Relaxed surfaces of Ni9As8Bi3 (R-3m)

Miller indices refer to the conventional cell with roughly a = 3.6 Å, c = 88.2 Å. A slab's termination, or an adsorbate's site, needn't be the most stable one. Unless it was free, the lattice is the bulk crystal's, which may come from another functional.

A (0001) slab (8 As, 3 Bi and 9 Ni atoms), relaxed in RPBE with the first 18 atoms held:
20
Lattice="3.6777 0 0 -1.8388 3.1849 0 0 0 41.167" pbc="T T F"
Bi 0 0 6.03
Ni 0 2.123 7.729
As 1.839 1.062 8.853
Ni 0 2.123 10.211
As 0 0 11.459
Ni 0 2.123 12.739
As 1.839 1.062 14.016
Ni 0 2.123 15.287
As 0 0 16.556
Ni 0 2.123 17.829
As 1.839 1.062 19.102
Ni 0 2.123 20.371
As 0 0 21.642
Ni 0 2.123 22.918
As 1.839 1.062 24.199
Ni 0 2.123 25.446
As 0 0 26.794
Ni 0 2.123 27.939
Bi 1.839 1.062 29.71
Bi 0 0 32.461

A (0001) slab with H added as an adsorbate (24 As, 9 Bi, 1 H and 27 Ni atoms), relaxed in RPBE with the first 54 atoms held:
61
Lattice="0 6.3699 0 -5.5165 3.1849 0 0 0 41.167" pbc="T T F"
Bi 0 0 6.03
Bi -1.839 3.185 6.03
Bi -3.678 6.37 6.03
Ni -3.678 2.123 7.729
Ni 0 2.123 7.729
Ni -1.839 5.308 7.729
As -1.839 1.062 8.853
As -3.678 4.247 8.853
As 0 4.247 8.853
Ni -3.678 2.123 10.211
Ni 0 2.123 10.211
Ni -1.839 5.308 10.211
As 0 0 11.459
As -1.839 3.185 11.459
As -3.678 6.37 11.459
Ni -3.678 2.123 12.739
Ni 0 2.123 12.739
Ni -1.839 5.308 12.739
As -1.839 1.062 14.016
As -3.678 4.247 14.016
As 0 4.247 14.016
Ni -3.678 2.123 15.287
Ni 0 2.123 15.287
Ni -1.839 5.308 15.287
As 0 0 16.556
As -1.839 3.185 16.556
As -3.678 6.37 16.556
Ni -3.678 2.123 17.829
Ni 0 2.123 17.829
Ni -1.839 5.308 17.829
As -1.839 1.062 19.102
As -3.678 4.247 19.102
As 0 4.247 19.102
Ni -3.678 2.123 20.371
Ni 0 2.123 20.371
Ni -1.839 5.308 20.371
As 0 0 21.642
As -1.839 3.185 21.642
As -3.678 6.37 21.642
Ni -3.678 2.123 22.918
Ni 0 2.123 22.918
Ni -1.839 5.308 22.918
As -1.839 1.062 24.199
As -3.678 4.247 24.199
As 0 4.247 24.199
Ni -3.678 2.123 25.446
Ni 0 2.123 25.446
Ni -1.839 5.308 25.446
As 0 0 26.794
As -1.839 3.185 26.794
As -3.678 6.37 26.794
Ni -3.678 2.123 27.939
Ni 0 2.123 27.939
Ni -1.839 5.308 27.939
Bi -1.892 1.092 29.698
Bi 0 4.185 29.698
Bi -3.624 4.277 29.698
Bi -1.839 3.186 32.504
Bi -3.677 6.37 32.504
Bi -5.515 3.186 32.971
H -5.504 3.192 34.812

A (0001) slab with H added as an adsorbate (24 As, 9 Bi, 1 H and 27 Ni atoms), relaxed in RPBE with the first 51 atoms held:
61
Lattice="0 6.3699 0 -5.5165 3.1849 0 0 0 41.167" pbc="T T F"
Bi 0 0 6.237
Bi -1.839 3.185 6.237
Bi -3.678 6.37 6.237
Bi -1.839 1.062 8.99
Bi -3.678 4.247 8.99
Bi 0 4.247 8.99
Ni -3.678 2.123 10.728
Ni 0 2.123 10.728
Ni -1.839 5.308 10.728
As 0 0 11.873
As -1.839 3.185 11.873
As -3.678 6.37 11.873
Ni -3.678 2.123 13.221
Ni 0 2.123 13.221
Ni -1.839 5.308 13.221
As -1.839 1.062 14.468
As -3.678 4.247 14.468
As 0 4.247 14.468
Ni -3.678 2.123 15.749
Ni 0 2.123 15.749
Ni -1.839 5.308 15.749
As 0 0 17.025
As -1.839 3.185 17.025
As -3.678 6.37 17.025
Ni -3.678 2.123 18.296
Ni 0 2.123 18.296
Ni -1.839 5.308 18.296
As -1.839 1.062 19.565
As -3.678 4.247 19.565
As 0 4.247 19.565
Ni -3.678 2.123 20.838
Ni 0 2.123 20.838
Ni -1.839 5.308 20.838
As 0 0 22.111
As -1.839 3.185 22.111
As -3.678 6.37 22.111
Ni -3.678 2.123 23.38
Ni 0 2.123 23.38
Ni -1.839 5.308 23.38
As -1.839 1.062 24.652
As -3.678 4.247 24.652
As 0 4.247 24.652
Ni -3.678 2.123 25.928
Ni 0 2.123 25.928
Ni -1.839 5.308 25.928
As 0 0 27.208
As -1.839 3.185 27.208
As -3.678 6.37 27.208
Ni -3.678 2.123 28.456
Ni 0 2.123 28.456
Ni -1.839 5.308 28.456
As -3.678 4.245 29.641
As -0.002 4.239 29.914
As -1.836 7.424 29.914
Ni -3.678 2.242 30.938
Ni -5.402 5.239 30.936
Ni -1.953 5.239 30.936
Bi -3.678 6.426 32.646
Bi -5.464 3.228 32.729
Bi -1.892 3.228 32.729
H -3.678 3.998 33.722

A (0001) slab with H added as an adsorbate (24 As, 9 Bi, 1 H and 27 Ni atoms), relaxed in RPBE with the first 54 atoms held:
61
Lattice="0 6.3699 0 -5.5165 3.1849 0 0 0 41.167" pbc="T T F"
Bi 0 0 6.03
Bi -1.839 3.185 6.03
Bi -3.678 6.37 6.03
Ni -3.678 2.123 7.729
Ni 0 2.123 7.729
Ni -1.839 5.308 7.729
As -1.839 1.062 8.853
As -3.678 4.247 8.853
As 0 4.247 8.853
Ni -3.678 2.123 10.211
Ni 0 2.123 10.211
Ni -1.839 5.308 10.211
As 0 0 11.459
As -1.839 3.185 11.459
As -3.678 6.37 11.459
Ni -3.678 2.123 12.739
Ni 0 2.123 12.739
Ni -1.839 5.308 12.739
As -1.839 1.062 14.016
As -3.678 4.247 14.016
As 0 4.247 14.016
Ni -3.678 2.123 15.287
Ni 0 2.123 15.287
Ni -1.839 5.308 15.287
As 0 0 16.556
As -1.839 3.185 16.556
As -3.678 6.37 16.556
Ni -3.678 2.123 17.829
Ni 0 2.123 17.829
Ni -1.839 5.308 17.829
As -1.839 1.062 19.102
As -3.678 4.247 19.102
As 0 4.247 19.102
Ni -3.678 2.123 20.371
Ni 0 2.123 20.371
Ni -1.839 5.308 20.371
As 0 0 21.642
As -1.839 3.185 21.642
As -3.678 6.37 21.642
Ni -3.678 2.123 22.918
Ni 0 2.123 22.918
Ni -1.839 5.308 22.918
As -1.839 1.062 24.199
As -3.678 4.247 24.199
As 0 4.247 24.199
Ni -3.678 2.123 25.446
Ni 0 2.123 25.446
Ni -1.839 5.308 25.446
As 0 0 26.794
As -1.839 3.185 26.794
As -3.678 6.37 26.794
Ni -3.678 2.123 27.939
Ni 0 2.123 27.939
Ni -1.839 5.308 27.939
Bi -1.844 1.066 29.693
Bi -3.684 4.249 29.693
Bi -5.497 7.42 29.733
Bi -3.906 6.502 32.526
Bi -1.627 2.963 32.576
Bi -5.218 3.113 32.576
H -1.362 5.033 32.928

A (0001) slab (24 As, 9 Bi and 27 Ni atoms), relaxed in RPBE with the first 54 atoms held:
60
Lattice="0 6.3699 0 -5.5165 3.1849 0 0 0 41.167" pbc="T T F"
Bi 0 0 6.03
Bi -1.839 3.185 6.03
Bi -3.678 6.37 6.03
Ni -3.678 2.123 7.729
Ni 0 2.123 7.729
Ni -1.839 5.308 7.729
As -1.839 1.062 8.853
As -3.678 4.247 8.853
As 0 4.247 8.853
Ni -3.678 2.123 10.211
Ni 0 2.123 10.211
Ni -1.839 5.308 10.211
As 0 0 11.459
As -1.839 3.185 11.459
As -3.678 6.37 11.459
Ni -3.678 2.123 12.739
Ni 0 2.123 12.739
Ni -1.839 5.308 12.739
As -1.839 1.062 14.016
As -3.678 4.247 14.016
As 0 4.247 14.016
Ni -3.678 2.123 15.287
Ni 0 2.123 15.287
Ni -1.839 5.308 15.287
As 0 0 16.556
As -1.839 3.185 16.556
As -3.678 6.37 16.556
Ni -3.678 2.123 17.829
Ni 0 2.123 17.829
Ni -1.839 5.308 17.829
As -1.839 1.062 19.102
As -3.678 4.247 19.102
As 0 4.247 19.102
Ni -3.678 2.123 20.371
Ni 0 2.123 20.371
Ni -1.839 5.308 20.371
As 0 0 21.642
As -1.839 3.185 21.642
As -3.678 6.37 21.642
Ni -3.678 2.123 22.918
Ni 0 2.123 22.918
Ni -1.839 5.308 22.918
As -1.839 1.062 24.199
As -3.678 4.247 24.199
As 0 4.247 24.199
Ni -3.678 2.123 25.446
Ni 0 2.123 25.446
Ni -1.839 5.308 25.446
As 0 0 26.794
As -1.839 3.185 26.794
As -3.678 6.37 26.794
Ni -3.678 2.123 27.939
Ni 0 2.123 27.939
Ni -1.839 5.308 27.939
Bi -1.839 1.062 29.725
Bi -3.678 4.246 29.722
Bi 0 4.246 29.725
Bi -5.263 3.331 32.57
Bi -2.092 3.33 32.567
Bi -3.678 6.078 32.567
